Relaxed point defects in Ga3In2Na5O10 (P-1)

Each is one defect in a periodic cell, named by the atoms that it adds and removes. Nearby atoms may have rearranged, and its site needn't be the most stable one. Unless it was free, the lattice is the bulk crystal's, which may come from another functional.

One interstitial H atom (Ga15HIn10Na25O50, charge +1), loosely relaxed in r2SCAN+rVV10:
101
Lattice="8.8962 3.0773 5.3476 -0.8903 -1.5363 10.6879 8.0056 -7.6852 0.001" pbc="T T T"
O 8.8 -6.153 1.094
O 6.282 -4.506 1.085
O 3.616 -3.191 1.095
Na 7.081 -6.173 2.664
Na 4.476 -4.623 2.667
Na 9.587 -4.633 2.708
Na 7.075 -3.044 2.671
Na 4.443 -1.598 2.677
Na 1.736 -0.016 2.66
Na 4.551 1.301 2.735
O 13.238 -4.614 4.15
O 7.951 -7.794 4.242
O 10.769 -6.141 4.202
O 7.889 -4.616 4.207
O 10.773 -3.098 4.218
O 2.608 -1.432 4.239
O 7.943 -1.439 4.243
O 5.428 -3.098 4.262
O 5.292 -0.144 4.262
In 8.896 -6.188 5.336
Ga 6.217 -4.617 5.345
Ga 11.559 -4.617 5.305
In 3.556 -3.045 5.34
In 8.891 -3.044 5.337
In 14.227 -3.042 5.33
Ga 0.89 -1.543 5.336
Ga 11.558 -1.544 5.348
Ga 3.556 -0.008 5.338
Ga 8.891 -0.004 5.329
In 6.223 1.493 5.333
Ga 6.225 -1.559 5.358
O 7.013 -6.148 6.424
O 12.347 -6.142 6.405
O 7.019 -3.088 6.445
O 12.354 -3.091 6.416
O 4.497 -1.435 6.439
O 9.843 -1.438 6.422
O 1.842 -0.107 6.433
O 7.177 -0.113 6.435
O 9.678 1.545 6.416
O 4.526 -4.629 6.483
O 9.876 -4.619 6.464
O 15.199 -4.618 6.461
Na 8.001 -7.68 7.997
Na 5.368 -6.155 8.021
Na 10.678 -6.163 8.017
Na 7.966 -4.619 8.001
Na 13.305 -4.618 7.989
Na 5.332 -3.079 8.014
Na 10.665 -3.064 7.988
Na 2.703 -1.536 8.007
Na 8.031 -1.534 8.006
Na 5.334 0.012 7.997
Na 10.663 0.013 8.003
Na 8.011 1.518 8.007
O 11.47 -1.551 9.548
O 0.792 -1.548 9.534
O 6.332 -7.691 9.597
O 8.867 -6.033 9.634
O 14.186 -6.039 9.567
O 6.176 -4.72 9.603
O 3.648 -3.058 9.59
O 14.31 -3.087 9.587
O 8.968 -3.048 9.559
O 6.12 -1.522 9.551
O 3.643 0.031 9.645
O 8.999 -0.005 9.592
O 11.463 -4.788 9.701
Ga 9.718 -4.518 10.637
In 9.757 -7.691 10.669
Ga 7.101 -6.156 10.694
Ga 12.545 -6.17 10.668
Ga 4.441 -4.604 10.684
Ga 15.139 -4.597 10.675
In 1.773 -3.127 10.681
In 7.093 -3.096 10.681
In 12.451 -3.114 10.686
Ga 4.441 -1.541 10.685
Ga 9.784 -1.516 10.679
In 7.134 0.032 10.678
O 8.072 -4.707 11.776
O 13.4 -4.736 11.782
O 5.226 -3.061 11.774
O 10.557 -3.075 11.761
O 2.747 -1.54 11.816
O 8.097 -1.545 11.813
O 5.25 0.001 11.785
O 10.578 -0.003 11.78
O 8.061 1.648 11.764
O 10.726 -6.075 11.928
H 10.758 -6.16 12.885
Na 14.272 -6.148 13.364
Na 11.643 -4.398 13.386
Na 8.894 -3.089 13.362
Na 6.229 -1.553 13.354
Na 11.53 -1.496 13.359
Na 8.896 -0.002 13.353
O 12.401 -2.945 14.937
O 9.729 -1.655 14.936
O 7.203 -0.001 14.922
Ga 7.994 1.525 16.02

One interstitial H atom (Ga15HIn10Na25O50, charge -1), loosely relaxed in r2SCAN+rVV10:
101
Lattice="8.8962 3.0773 5.3476 -0.8903 -1.5363 10.6879 8.0056 -7.6852 0.001" pbc="T T T"
Ga 8.014 -7.666 0.02
O 8.817 -6.144 1.096
O 6.315 -4.475 1.085
O 3.639 -3.167 1.126
Na 9.843 -4.6 2.635
Na 7.107 -6.153 2.68
Na 12.455 -6.129 2.707
Na 4.504 -4.603 2.711
Na 7.077 -3.057 2.678
Na 4.46 -1.537 2.704
Na 1.744 0.025 2.697
H 8.933 -2.988 3.295
O 13.314 -4.613 4.235
O 7.949 -7.812 4.29
O 10.759 -6.123 4.261
O 7.773 -4.766 4.282
O 5.423 -3.061 4.282
O 2.6 -1.416 4.262
O 5.238 -0.071 4.293
O 11.031 -3.056 4.36
O 7.815 -1.197 4.369
In 8.902 -3.01 5.111
Ga 3.55 0.039 5.346
In 8.884 -6.171 5.383
Ga 6.219 -4.615 5.391
Ga 11.59 -4.584 5.393
In 3.562 -3.021 5.356
In 14.243 -3.023 5.376
Ga 0.89 -1.537 5.366
Ga 6.22 -1.508 5.416
Ga 11.597 -1.533 5.402
Ga 8.89 0.041 5.397
In 6.243 1.512 5.383
O 9.861 -4.563 6.446
O 7.047 -3.059 6.426
O 9.837 -1.427 6.414
O 6.994 -6.183 6.502
O 12.346 -6.112 6.459
O 4.53 -4.607 6.504
O 15.235 -4.59 6.515
O 4.495 -1.411 6.467
O 1.845 -0.1 6.462
O 9.702 1.565 6.47
O 12.444 -3.06 6.557
O 7.143 -0.029 6.575
Na 8.008 -7.673 8.024
Na 5.337 -6.161 8.043
Na 10.672 -6.145 8.014
Na 7.998 -4.577 7.972
Na 13.329 -4.605 8.044
Na 5.354 -3.061 8.021
Na 10.666 -3.045 7.978
Na 8.063 -1.551 7.982
Na 2.709 -1.522 8.034
Na 5.327 0.043 8.041
Na 10.674 0.027 8.018
Na 8.01 1.535 8.057
O 8.869 -6.064 9.521
O 6.338 -7.672 9.611
O 14.171 -6.033 9.624
O 6.176 -4.692 9.57
O 11.51 -4.717 9.597
O 14.294 -3.096 9.623
O 3.661 -3.047 9.602
O 9.008 -3.036 9.564
O 0.819 -1.529 9.562
O 6.143 -1.521 9.562
O 11.483 -1.514 9.559
O 3.672 0 9.618
O 9.005 0.001 9.615
Ga 9.795 -4.599 10.634
In 9.794 -7.639 10.686
Ga 7.13 -6.142 10.653
Ga 12.459 -6.149 10.715
Ga 4.472 -4.591 10.684
Ga 15.124 -4.592 10.721
In 1.79 -3.1 10.708
In 7.131 -3.098 10.678
In 12.452 -3.104 10.695
Ga 4.456 -1.528 10.703
Ga 9.796 -1.524 10.679
In 7.123 0.042 10.696
O 8.102 -4.737 11.633
O 10.742 -6.03 11.775
O 13.392 -4.72 11.815
O 5.251 -3.053 11.781
O 10.585 -3.053 11.762
O 2.766 -1.525 11.844
O 8.104 -1.531 11.826
O 5.249 -0.001 11.807
O 10.588 0.004 11.806
O 8.063 1.636 11.808
Na 8.977 -2.993 13.343
Na 14.273 -6.134 13.393
Na 11.598 -4.59 13.363
Na 6.18 -1.502 13.371
Na 11.557 -1.525 13.387
Na 8.899 0.013 13.384
O 12.442 -2.924 14.963
O 9.748 -1.617 14.968
O 7.229 0.068 14.971

One interstitial H atom (Ga36HIn24Na60O120, atomic moments summing to 0.7 μB), relaxed in r2SCAN+rVV10:
241
Lattice="3.56 9.2238 -10.6856 -9.785 1.5341 -10.6913 -8.8958 6.1488 10.6869" pbc="T T T"
Na -7.111 9.203 -18.691
O -6.281 10.647 -17.119
O -8.797 12.3 -17.134
In -8.004 7.719 -16.031
Ga -5.336 9.214 -16.021
Ga -8.002 10.765 -16.038
O -7.026 6.143 -14.892
O -4.54 7.681 -14.93
O -7.059 9.331 -14.941
O -1.722 9.333 -14.942
O -9.717 10.647 -14.936
O -4.384 10.649 -14.931
O -7.214 12.303 -14.946
Na -8.926 6.144 -13.366
Na -6.224 7.685 -13.358
Na -8.86 9.216 -13.356
Na -3.522 9.224 -13.355
Na -6.232 10.775 -13.364
Na -8.889 12.275 -13.355
Na -11.578 13.841 -13.369
O -8.069 4.719 -11.787
O -5.394 6.037 -11.778
O -7.913 7.689 -11.789
O -2.576 7.691 -11.786
O -10.761 9.224 -11.825
O -5.425 9.226 -11.824
O -0.086 9.225 -11.823
O -7.906 10.75 -11.773
O -2.566 10.753 -11.772
O -10.738 12.405 -11.785
O -5.398 12.408 -11.786
O -8.062 13.723 -11.777
Ga -9.785 1.537 -10.688
In -7.117 3.109 -10.687
Ga -9.785 4.603 -10.681
Ga -4.45 4.603 -10.681
Ga -7.117 6.155 -10.697
Ga -1.781 6.157 -10.692
In -9.782 7.649 -10.687
In -4.447 7.65 -10.685
Ga -7.115 9.222 -10.687
Ga -1.779 9.224 -10.686
In -9.784 10.795 -10.685
In -4.447 10.797 -10.687
Ga -12.45 12.289 -10.67
Ga -7.116 12.288 -10.68
Ga -9.784 13.841 -10.695
In -12.45 15.337 -10.682
O -8.988 3.067 -9.588
O -11.509 4.72 -9.603
O -6.171 4.72 -9.599
O -8.833 6.037 -9.59
O -3.495 6.037 -9.589
O -11.665 7.692 -9.606
O -6.327 7.692 -9.604
O -0.992 7.697 -9.597
O -3.469 9.221 -9.55
O -11.657 10.752 -9.587
O -6.32 10.755 -9.588
O -0.979 10.756 -9.587
O -14.175 12.405 -9.593
O -8.839 12.408 -9.598
O -11.499 13.724 -9.584
O -14.332 15.38 -9.597
O -8.805 9.219 -9.55
O 1.871 9.226 -9.543
Na -8.041 1.534 -8.016
Na -10.675 3.073 -8.018
Na -5.335 3.072 -8.011
Na -7.972 4.608 -8.015
Na -2.634 4.607 -8.01
Na -10.682 6.162 -8.025
Na -5.337 6.162 -8.024
Na -0.004 6.169 -8.011
Na -13.338 7.664 -8.012
Na -7.999 7.669 -8.01
Na -2.661 7.666 -8.012
Na -10.712 9.217 -8.024
Na -5.375 9.225 -8.016
Na -0.027 9.228 -8.017
Na -13.344 10.757 -8.016
Na -7.998 10.761 -8.007
Na -2.669 10.76 -8.018
Na -10.643 12.295 -8.014
Na -5.3 12.291 -8.007
Na -13.35 13.85 -8.018
Na -8.004 13.85 -8.018
Na -10.668 15.353 -8.008
O -9.875 4.61 -6.486
O -4.534 4.608 -6.483
O -9.85 7.791 -6.452
O -4.498 7.777 -6.469
O -9.708 10.764 -6.467
O -12.546 12.301 -6.483
O -7.198 12.294 -6.468
O -1.86 12.303 -6.49
O -7.024 3.075 -6.446
O -12.352 6.138 -6.433
O -7.016 6.133 -6.437
O -1.673 6.137 -6.429
O 0.832 7.796 -6.44
O -12.512 9.11 -6.437
O -7.167 9.116 -6.427
O -1.825 9.111 -6.441
O -15.028 10.765 -6.445
O -4.357 10.762 -6.439
O -15.022 13.826 -6.427
O -9.684 13.827 -6.432
O -12.516 15.48 -6.442
Ga -6.226 1.543 -5.352
In -8.897 6.179 -5.351
Ga -6.223 7.666 -5.354
Ga -14.231 9.23 -5.353
Ga -8.903 9.225 -5.367
Ga -3.546 9.223 -5.372
Ga -8.901 12.298 -5.356
Ga -3.543 12.302 -5.36
In -6.224 13.878 -5.353
In -8.895 3.036 -5.345
In -3.556 3.038 -5.342
Ga -11.563 4.609 -5.346
Ga -6.225 4.606 -5.347
Ga -0.887 4.611 -5.343
In -14.23 6.184 -5.35
In -3.555 6.18 -5.346
Ga -11.566 7.676 -5.34
Ga -0.884 7.675 -5.337
In -11.566 10.723 -5.348
In -6.223 10.721 -5.303
In -0.881 10.724 -5.347
Ga -14.232 12.296 -5.343
In -11.566 13.87 -5.346
Ga -8.894 15.365 -5.335
O -5.438 3.079 -4.259
O -0.098 3.083 -4.257
O -5.429 6.132 -4.25
O -13.287 7.795 -4.256
O -7.956 7.783 -4.265
O -2.6 7.792 -4.261
O -10.62 9.107 -4.252
O -5.239 9.059 -4.282
O -13.444 10.767 -4.259
O -8.166 10.763 -4.289
O -2.749 10.768 -4.267
O -2.605 1.429 -4.245
O -13.251 4.606 -4.211
O -7.918 4.604 -4.211
O -2.576 4.607 -4.204
O -10.768 6.14 -4.248
O -0.089 6.142 -4.241
O -15.948 9.112 -4.248
O -10.594 12.298 -4.21
O -5.2 12.34 -4.231
O -8.098 13.836 -4.245
H -6.22 10.761 -3.182
Na -4.451 1.554 -2.679
Na -7.114 3.053 -2.67
Na -1.768 3.06 -2.666
Na -9.822 4.612 -2.676
Na -4.48 4.61 -2.677
Na -12.453 6.147 -2.673
Na -7.117 6.134 -2.679
Na -1.773 6.148 -2.671
Na -15.089 7.682 -2.672
Na -9.771 7.68 -2.673
Na -4.409 7.684 -2.672
Na -7.189 9.136 -2.653
Na -12.463 9.238 -2.679
Na -1.765 9.233 -2.681
Na -15.119 10.738 -2.668
Na -9.789 10.744 -2.668
Na -12.491 12.299 -2.675
Na -9.798 13.841 -2.678
Na -4.44 13.839 -2.668
Na -7.075 15.387 -2.668
Na -4.32 10.742 -2.648
Na -7.21 12.387 -2.631
O -0.787 1.531 -1.083
O -3.619 3.185 -1.101
O -6.282 4.5 -1.09
O -0.943 4.503 -1.088
O -14.141 6.153 -1.1
O -8.803 6.156 -1.1
O -3.464 6.156 -1.102
O -16.99 7.687 -1.138
O -11.655 7.688 -1.136
O -6.317 7.685 -1.132
O -14.134 9.212 -1.086
O -8.804 9.212 -1.073
O -3.454 9.217 -1.082
O -11.627 10.868 -1.098
O -6.298 10.883 -1.051
O -8.957 12.191 -1.079
O -3.608 12.193 -1.075
O -6.136 13.847 -1.09
In -2.67 1.574 -0.001
Ga -5.336 3.067 0.007
Ga -8.005 4.618 -0.007
Ga -2.667 4.621 -0.01
In -10.676 6.11 0.001
In -5.335 6.112 0
Ga -13.344 7.684 0
Ga -8.009 7.682 0.012
Ga -2.667 7.687 0.001
In -10.68 9.258 0.004
In -5.337 9.258 0.003
Ga -8.013 10.754 0.025
Ga -5.334 12.313 0.009
In -8.009 13.805 0.018
O -7.059 3.185 1.088
O -9.723 4.501 1.098
O -4.384 4.503 1.097
O -12.555 6.155 1.084
O -7.215 6.156 1.086
O -15.034 7.682 1.139
O -9.7 7.68 1.142
O -4.357 7.683 1.137
O -12.55 9.217 1.101
O -7.21 9.215 1.107
O -9.731 10.871 1.097
O -7.059 12.197 1.117
Na -3.523 3.077 2.674
Na -6.227 4.636 2.661
Na -8.887 6.133 2.676
Na -11.603 7.684 2.668
Na -6.255 7.691 2.67
Na -8.898 9.221 2.675
Na -6.195 10.762 2.684
O -7.898 4.614 4.243
O -10.737 6.261 4.241
O -5.395 6.263 4.243
O -10.581 9.227 4.244
O -8.093 10.763 4.208
O -13.399 7.573 4.254
O -8.059 7.579 4.253
Ga -7.113 6.142 5.348
Ga -9.783 7.695 5.335
In -7.114 9.188 5.345
O -6.308 4.612 6.439
O -8.837 6.264 6.43
Na -8.007 7.707 8.009

One interstitial H atom (Ga15HIn10Na25O50, charge +1), loosely relaxed in HSE06:
101
Lattice="8.8962 3.0773 5.3476 -0.8903 -1.5363 10.6879 8.0056 -7.6852 0.001" pbc="T T T"
O 8.802 -6.153 1.088
O 6.279 -4.509 1.076
O 3.616 -3.188 1.084
Na 7.084 -6.172 2.668
Na 4.476 -4.619 2.668
Na 9.587 -4.627 2.708
Na 7.074 -3.047 2.674
Na 4.444 -1.596 2.676
Na 1.739 -0.016 2.666
Na 4.552 1.302 2.735
O 10.765 -6.139 4.212
O 7.895 -4.618 4.226
O 13.245 -4.614 4.167
O 10.768 -3.097 4.227
O 7.954 -7.794 4.257
O 5.425 -3.096 4.274
O 2.61 -1.435 4.253
O 7.948 -1.441 4.254
O 5.292 -0.14 4.274
In 8.903 -6.189 5.337
Ga 6.218 -4.615 5.345
Ga 11.56 -4.615 5.302
In 3.554 -3.047 5.34
In 8.894 -3.041 5.339
In 14.229 -3.044 5.331
Ga 0.893 -1.545 5.34
Ga 11.558 -1.547 5.35
Ga 3.554 -0.004 5.34
Ga 8.889 0.004 5.329
In 6.227 1.496 5.335
Ga 8.883 3.061 5.333
Ga 6.228 -1.556 5.359
O 7.02 -6.148 6.41
O 12.351 -6.139 6.397
O 7.024 -3.085 6.433
O 12.361 -3.088 6.41
O 4.492 -1.437 6.426
O 9.842 -1.434 6.411
O 1.84 -0.104 6.426
O 7.175 -0.107 6.427
O 9.685 1.547 6.408
O 4.523 -4.629 6.468
O 9.876 -4.617 6.451
O 15.198 -4.614 6.451
Na 7.994 -7.684 7.996
Na 5.372 -6.152 8.013
Na 10.683 -6.159 8.013
Na 7.969 -4.62 7.999
Na 13.308 -4.616 7.992
Na 5.332 -3.079 8.01
Na 10.666 -3.06 7.988
Na 2.698 -1.539 8.005
Na 8.028 -1.532 8.002
Na 5.327 0.005 7.997
Na 10.663 0.009 8.007
Na 8.018 1.52 8.007
O 0.792 -1.55 9.545
O 6.327 -7.691 9.606
O 8.87 -6.034 9.641
O 14.187 -6.045 9.574
O 6.181 -4.721 9.61
O 3.644 -3.061 9.597
O 8.963 -3.05 9.565
O 14.306 -3.086 9.597
O 11.471 -1.552 9.562
O 6.122 -1.524 9.562
O 8.996 -0.007 9.603
O 11.461 -4.788 9.712
O 3.638 0.029 9.654
Ga 9.713 -4.515 10.635
In 9.752 -7.692 10.67
Ga 7.099 -6.159 10.697
Ga 12.549 -6.173 10.663
Ga 4.444 -4.605 10.682
Ga 15.136 -4.596 10.674
In 1.772 -3.125 10.682
In 7.091 -3.098 10.681
In 12.45 -3.114 10.688
Ga 4.442 -1.546 10.685
Ga 9.785 -1.518 10.679
In 7.13 0.03 10.679
O 8.058 1.646 11.75
O 8.068 -4.703 11.765
O 13.394 -4.733 11.768
O 5.229 -3.063 11.769
O 10.56 -3.077 11.751
O 2.747 -1.54 11.803
O 8.094 -1.545 11.796
O 5.251 0 11.773
O 10.581 -0.007 11.771
O 10.721 -6.083 11.921
H 10.757 -6.163 12.876
Na 14.268 -6.146 13.356
Na 11.642 -4.4 13.393
Na 8.897 -3.088 13.362
Na 6.233 -1.554 13.356
Na 11.53 -1.501 13.358
Na 8.892 -0.005 13.351
O 12.404 -2.949 14.947
O 9.732 -1.653 14.948
O 7.198 0.002 14.928

One interstitial H atom (Ga15HIn10Na25O50, atomic moments summing to 0.7 μB), loosely relaxed in HSE06:
101
Lattice="8.8962 3.0773 5.3476 -0.8903 -1.5363 10.6879 8.0056 -7.6852 0.001" pbc="T T T"
O 8.801 -6.161 1.079
O 6.273 -4.511 1.062
O 3.611 -3.186 1.083
Na 7.118 -6.164 2.669
Na 4.456 -4.618 2.667
Na 9.813 -4.609 2.671
Na 7.038 -3.168 2.695
Na 4.451 -1.545 2.676
Na 1.746 -0.002 2.664
O 5.428 -6.139 4.248
O 7.916 -4.61 4.225
O 13.255 -4.611 4.219
O 2.612 -1.425 4.249
O 7.951 -7.787 4.26
O 10.76 -6.138 4.251
O 5.427 -3.081 4.278
O 10.772 -3.079 4.269
O 7.935 -1.417 4.29
O 5.275 -0.1 4.274
In 8.894 -6.182 5.346
Ga 11.56 -4.609 5.344
In 3.556 -3.032 5.342
In 8.89 -3.032 5.343
In 14.227 -3.037 5.34
Ga 0.889 -1.542 5.341
Ga 3.554 0.013 5.333
Ga 8.895 0.014 5.348
Ga 6.222 -4.612 5.354
Ga 6.22 -1.539 5.367
Ga 11.563 -1.539 5.359
In 6.223 1.506 5.36
O 7.016 -6.139 6.418
O 12.349 -6.134 6.421
O 7.022 -3.078 6.439
O 12.36 -3.078 6.433
O 4.502 -1.425 6.425
O 9.838 -1.429 6.428
O 1.839 -0.103 6.425
O 9.686 1.547 6.419
O 4.531 -4.613 6.467
O 9.868 -4.608 6.464
O 15.205 -4.607 6.47
O 7.169 -0.096 6.45
Na 8 -7.674 8.005
Na 5.345 -6.16 8.015
Na 10.68 -6.162 8.014
Na 7.969 -4.606 8.02
Na 13.306 -4.611 8.015
Na 5.343 -3.074 8.026
Na 10.668 -3.072 8.013
Na 2.696 -1.531 8.008
Na 8.033 -1.538 8.028
Na 5.328 0.014 8.015
Na 10.667 0.022 8.009
Na 8.015 1.53 8.02
O 6.319 -7.693 9.602
O 8.843 -6.058 9.565
O 14.171 -6.038 9.596
O 6.172 -4.715 9.612
O 11.511 -4.717 9.601
O 3.63 -3.068 9.571
O 8.981 -3.071 9.601
O 0.798 -1.538 9.558
O 6.145 -1.539 9.576
O 11.479 -1.53 9.56
O 3.658 -0.011 9.607
O 8.998 0.007 9.599
In 9.78 -7.645 10.677
Ga 7.117 -6.162 10.675
Ga 12.454 -6.156 10.692
Ga 4.437 -4.604 10.664
Ga 9.789 -4.61 10.658
Ga 15.123 -4.599 10.679
In 1.78 -3.11 10.682
In 7.116 -3.113 10.725
In 12.459 -3.109 10.684
Ga 4.441 -1.536 10.673
Ga 9.791 -1.529 10.673
In 7.119 0.043 10.677
O 8.095 -4.767 11.74
O 5.182 -3.069 11.734
O 10.59 -3.066 11.748
O 10.736 -6.042 11.755
O 13.406 -4.715 11.772
O 2.745 -1.533 11.803
O 8.131 -1.5 11.789
O 5.246 0.001 11.773
O 10.591 0.006 11.771
O 8.06 1.653 11.76
H 7.119 -3.074 12.854
Na 11.568 -4.604 13.349
Na 11.547 -7.674 13.353
Na 14.269 -6.13 13.359
Na 9.026 -3.087 13.381
Na 11.546 -1.522 13.352
Na 6.127 -1.443 13.408
Na 8.896 0.004 13.36
O 12.389 -2.965 14.936
O 7.2 0.013 14.949
O 9.729 -1.64 14.962
Ga 8.004 1.541 16.03

One interstitial H atom (Ga15HIn10Na25O50, charge -1), loosely relaxed in HSE06:
101
Lattice="8.8962 3.0773 5.3476 -0.8903 -1.5363 10.6879 8.0056 -7.6852 0.001" pbc="T T T"
Ga 8.014 -7.667 0.021
O 8.825 -6.144 1.091
O 6.314 -4.477 1.074
O 3.634 -3.161 1.115
Na 9.842 -4.602 2.637
Na 7.11 -6.15 2.685
Na 12.456 -6.127 2.704
Na 4.503 -4.601 2.707
Na 7.07 -3.061 2.679
Na 4.466 -1.531 2.701
Na 1.747 0.017 2.695
H 8.929 -2.992 3.315
O 13.317 -4.612 4.249
O 7.951 -7.811 4.302
O 10.755 -6.125 4.267
O 7.776 -4.759 4.299
O 5.416 -3.058 4.287
O 2.602 -1.42 4.27
O 5.241 -0.062 4.303
O 11.022 -3.053 4.372
O 7.819 -1.206 4.378
In 8.901 -3.008 5.119
Ga 3.552 0.041 5.343
In 8.885 -6.174 5.383
Ga 6.218 -4.611 5.39
Ga 11.591 -4.581 5.393
In 3.561 -3.021 5.354
In 14.242 -3.021 5.378
Ga 0.891 -1.539 5.365
Ga 6.219 -1.506 5.415
Ga 11.597 -1.531 5.403
Ga 8.891 0.041 5.393
In 6.245 1.515 5.386
O 12.349 -6.107 6.449
O 9.856 -4.558 6.425
O 7.053 -3.055 6.414
O 9.831 -1.432 6.398
O 6.999 -6.184 6.491
O 4.531 -4.605 6.488
O 15.234 -4.584 6.503
O 4.493 -1.413 6.454
O 1.845 -0.096 6.451
O 9.708 1.561 6.456
O 12.447 -3.056 6.553
O 7.142 -0.023 6.567
Na 8.001 -7.676 8.024
Na 5.342 -6.156 8.042
Na 10.678 -6.137 8.012
Na 8 -4.579 7.974
Na 13.329 -4.604 8.049
Na 5.357 -3.058 8.02
Na 10.663 -3.046 7.979
Na 2.706 -1.523 8.031
Na 8.06 -1.548 7.98
Na 5.328 0.037 8.039
Na 10.669 0.018 8.02
Na 8.016 1.541 8.055
O 8.871 -6.069 9.53
O 6.333 -7.671 9.624
O 14.171 -6.036 9.635
O 6.179 -4.689 9.58
O 11.509 -4.715 9.612
O 14.291 -3.097 9.633
O 3.658 -3.048 9.61
O 9.003 -3.038 9.573
O 0.819 -1.531 9.575
O 6.147 -1.523 9.577
O 11.484 -1.515 9.573
O 3.672 -0.003 9.625
O 9.001 -0.001 9.625
Ga 9.792 -4.601 10.636
In 9.794 -7.641 10.683
Ga 12.458 -6.151 10.719
Ga 7.13 -6.143 10.654
Ga 4.472 -4.591 10.682
Ga 15.121 -4.591 10.722
In 1.79 -3.101 10.704
In 7.132 -3.099 10.676
In 12.45 -3.104 10.696
Ga 4.458 -1.529 10.703
Ga 9.796 -1.526 10.677
In 7.123 0.042 10.696
O 8.1 -4.737 11.631
O 10.737 -6.037 11.766
O 13.387 -4.718 11.808
O 5.257 -3.055 11.772
O 10.587 -3.053 11.755
O 2.766 -1.527 11.827
O 8.101 -1.531 11.811
O 5.255 -0.004 11.8
O 10.591 0.005 11.795
O 8.062 1.632 11.797
Na 8.98 -2.989 13.34
Na 14.275 -6.131 13.392
Na 11.59 -4.595 13.368
Na 6.185 -1.508 13.374
Na 11.556 -1.523 13.383
Na 8.898 0.012 13.384
O 12.445 -2.925 14.97
O 9.75 -1.615 14.973
O 7.226 0.068 14.98
